Relaxed crystal structures

Sr2CaI6 (P42/mnm), relaxed in r2SCAN+rVV10:
{"group": "P4_2/mnm", "cell": {"a": 7.559, "c": 14.431}, "sites": [["Sr", "4e", 0, 0, 0.3335], ["Ca", "2a", 0, 0, 0], ["I", "4f", 0.2933, 0.2933, 0], ["I", "8j", 0.3042, 0.3042, 0.3398]]}

SrLu2PtO5 (P4/mbm), relaxed in r2SCAN+rVV10:
{"group": "P4/mbm", "cell": {"a": 6.328, "c": 5.799}, "sites": [["Sr", "2a", 0, 0, 0], ["Lu", "4h", 0.1727, 0.6727, 0.5], ["Pt", "2d", 0, 0.5, 0], ["O", "2b", 0, 0, 0.5], ["O", "8k", 0.3565, 0.8565, 0.2614]]}

SrHg2F6 (Immm), relaxed in r2SCAN+rVV10:
{"group": "Immm", "cell": {"a": 3.976, "b": 11.849, "c": 5.602}, "sites": [["Sr", "2a", 0, 0, 0], ["Hg", "4g", 0, 0.3319, 0], ["F", "4j", 0.5, 0, 0.2585], ["F", "8l", 0, 0.1701, 0.2547]]}

SrHg2F6 (P-62m), relaxed in r2SCAN+rVV10:
{"group": "P-62m", "cell": {"a": 6.117, "c": 3.672}, "sites": [["Sr", "1b", 0, 0, 0.5], ["Hg", "2c", "1/3", "2/3", 0], ["F", "3f", 0.2656, 0, 0], ["F", "3g", 0.5884, 0, 0.5]]}

SrF2 (P-62m), relaxed in r2SCAN+rVV10:
{"group": "P-62m", "cell": {"a": 6.355, "c": 3.687}, "sites": [["Sr", "1b", 0, 0, 0.5], ["Sr", "2c", "1/3", "2/3", 0], ["F", "3f", 0.2566, 0, 0], ["F", "3g", 0.5866, 0, 0.5]]}

SrLu2O2F4 (Pm), relaxed in r2SCAN+rVV10:
{"group": "Pm", "cell": {"a": 6.068, "b": 3.424, "c": 6.008, "beta": 119.5}, "sites": [["Lu", "1b", 0.01, 0.5, 0.01], ["Lu", "1a", 0.2995, 0, 0.6491], ["Sr", "1a", 0.6478, 0, 0.3084], ["O", "1a", 0.228, 0, 0.9642], ["O", "1a", 0.0062, 0, 0.2541], ["F", "1a", 0.7184, 0, 0.7394], ["F", "1b", 0.5576, 0.5, 0.9336], ["F", "1b", -0.0028, 0.5, 0.5919], ["F", "1b", 0.3928, 0.5, 0.4268]]}

SrLu2O2F4 (P-3m1), relaxed in r2SCAN+rVV10:
{"group": "P-3m1", "cell": {"a": 3.803, "c": 9.561}, "sites": [["Sr", "1a", 0, 0, 0], ["Lu", "2d", "1/3", "2/3", 0.3599], ["F", "2d", "1/3", "2/3", 0.1052], ["F", "2c", 0, 0, 0.2591], ["O", "2d", "1/3", "2/3", 0.5877]]}

SrYb2F6 (P-6), relaxed in r2SCAN+rVV10:
{"group": "P-6", "cell": {"a": 6.187, "c": 3.552}, "sites": [["Yb", "1b", 0, 0, 0.5], ["Yb", "1c", "1/3", "2/3", 0], ["Sr", "1e", "2/3", "1/3", 0], ["F", "3j", 0.2473, 0.9886, 0], ["F", "3k", 0.5874, 0.9909, 0.5]]}

YbF2 (Fm-3m), relaxed in r2SCAN+rVV10:
{"group": "Fm-3m", "cell": {"a": 5.517}, "sites": [["Yb", "4a", 0, 0, 0], ["F", "8c", 0.25, 0.25, 0.25]]}

SrLu2PtO5 (P4212), relaxed in r2SCAN+rVV10:
{"group": "P42_12", "cell": {"a": 6.328, "c": 5.799}, "sites": [["Pt", "2a", 0, 0, 0], ["Sr", "2c", 0, 0.5, 0.0016], ["O", "2c", 0, 0.5, 0.4913], ["Lu", "4f", 0.1727, 0.1727, 0.5], ["O", "8g", 0.3591, 0.3539, 0.2615]]}

SrLu2O2F4 (P21/c), relaxed in r2SCAN+rVV10:
{"group": "P2_1/c", "cell": {"a": 8.959, "b": 5.487, "c": 5.495, "beta": 112.94}, "sites": [["Sr", "2a", 0, 0, 0], ["Lu", "4e", 0.3752, 0.0256, 0.673], ["O", "4e", 0.4749, 0.7471, 0.9813], ["F", "4e", 0.203, 0.2022, 0.8482], ["F", "4e", 0.1448, 0.8449, 0.4482]]}

SrLu2O2F4 (Aea2), relaxed in r2SCAN+rVV10:
{"group": "Aea2", "cell": {"a": 5.494, "b": 16.452, "c": 5.5}, "sites": [["Sr", "4a", 0, 0, 0], ["Lu", "8b", 0.0243, 0.1873, 0.4314], ["O", "8b", 0.7552, 0.2386, 0.68], ["F", "8b", 0.2011, 0.0994, 0.7098], ["F", "8b", 0.8385, 0.0737, 0.3485]]}
